Relaxed structures: Fm-3m NaBr(100) on Pbcn Rh2S3(100)

2 cells of NaBr(100) on 1 of Rh2S3(100), with [010] along [010]; the film is strained by +4.3% and +1.7% in the plane and −1.0% along its normal. The learned potential PET-MAD placed the film on the substrate, for up to three pairs of terminations. DFT then relaxed up to 6 Å on each side of the interface, with the rest of the substrate held and the rest of the film rigid, and the same atoms of each slab alone.

The interface (14 Br, 14 Na, 24 Rh and 36 S atoms), relaxed in r2SCAN+rVV10:
88
Lattice="5.9894 0 0 0 6.1446 0 0 0 57.6" pbc="T T F"
S 2.353 3.712 6.95
S 3.631 0.635 6.951
Rh 4.384 2.779 7.469
Rh 1.596 5.851 7.47
S 0.33 1.489 8.188
S 5.654 4.557 8.186
Rh 4.485 0.188 9.153
Rh 1.502 3.262 9.156
S 3.618 2.393 9.579
S 2.368 5.468 9.578
S 0.655 2.417 11.182
S 5.334 5.49 11.183
Rh 1.482 0.196 11.563
Rh 4.507 3.269 11.565
S 3.283 1.536 12.474
S 2.706 4.608 12.474
Rh 1.489 2.872 13.38
Rh 4.5 5.944 13.38
S 0.654 0.655 13.762
S 5.335 3.727 13.762
S 3.648 0.655 15.429
S 2.341 3.727 15.429
Rh 4.484 2.872 15.811
Rh 1.505 5.944 15.811
S 0.288 1.536 16.717
S 5.701 4.608 16.717
Rh 4.484 0.201 17.623
Rh 1.505 3.273 17.623
S 3.648 2.418 18.004
S 2.341 5.49 18.004
S 0.654 2.418 19.672
S 5.335 5.49 19.672
Rh 1.489 0.201 20.054
Rh 4.5 3.273 20.054
S 3.283 1.536 20.96
S 2.706 4.608 20.96
Rh 1.489 2.872 21.865
Rh 4.5 5.944 21.865
S 0.654 0.655 22.247
S 5.335 3.727 22.247
S 3.648 0.655 23.915
S 2.341 3.727 23.915
Rh 4.484 2.872 24.297
Rh 1.505 5.944 24.297
S 0.288 1.536 25.202
S 5.701 4.608 25.202
Rh 4.474 0.204 26.109
Rh 1.516 3.276 26.109
S 3.642 2.412 26.486
S 2.348 5.484 26.486
S 0.663 2.406 28.136
S 5.33 5.479 28.135
Rh 1.502 0.183 28.511
Rh 4.49 3.256 28.511
S 3.309 1.493 29.491
S 2.684 4.565 29.491
Rh 1.422 2.78 30.274
Rh 4.571 5.852 30.274
S 0.656 0.623 30.674
S 5.337 3.695 30.673
Na 4.557 2.824 33.112
Br 1.688 2.974 33.064
Na 1.438 5.898 33.113
Br 4.307 6.046 33.065
Na 1.531 2.92 36.005
Br 4.529 2.929 36.02
Br 1.461 6.001 36.02
Na 4.458 5.993 36.005
Br 1.497 2.925 38.931
Na 4.492 2.925 38.931
Na 1.497 5.998 38.931
Br 4.492 5.998 38.931
Na 1.497 2.925 41.847
Br 4.492 2.925 41.847
Br 1.497 5.998 41.847
Na 4.492 5.998 41.847
Br 1.497 2.925 44.764
Na 4.492 2.925 44.764
Na 1.497 5.998 44.764
Br 4.492 5.998 44.764
Na 1.51 2.932 47.704
Br 4.493 2.923 47.668
Br 1.499 5.995 47.668
Na 4.505 6.004 47.704
Na 4.497 2.925 50.538
Na 1.502 5.998 50.538
Br 1.501 2.922 50.657
Br 4.496 5.994 50.657

The strained slab of Fm-3m NaBr(100) alone (14 Br and 14 Na atoms), relaxed in r2SCAN+rVV10:
28
Lattice="5.9894 0 0 0 6.1446 0 0 0 30.72" pbc="T T F"
Br 1.5 2.925 6.549
Br 4.495 5.997 6.549
Na 4.495 2.926 6.668
Na 1.5 5.998 6.668
Na 1.498 2.926 9.505
Br 4.492 2.926 9.54
Br 1.497 5.998 9.54
Na 4.493 5.998 9.505
Br 1.496 2.926 12.444
Na 4.49 2.926 12.444
Na 1.496 5.999 12.444
Br 4.49 5.999 12.444
Na 1.496 2.926 15.361
Br 4.49 2.926 15.361
Br 1.496 5.999 15.361
Na 4.49 5.999 15.361
Br 1.496 2.926 18.277
Na 4.49 2.926 18.277
Na 1.496 5.999 18.277
Br 4.49 5.999 18.277
Na 1.508 2.933 21.218
Br 4.492 2.924 21.182
Br 1.497 5.996 21.182
Na 4.503 6.005 21.218
Na 4.495 2.926 24.052
Na 1.501 5.999 24.052
Br 1.499 2.923 24.171
Br 4.494 5.995 24.171
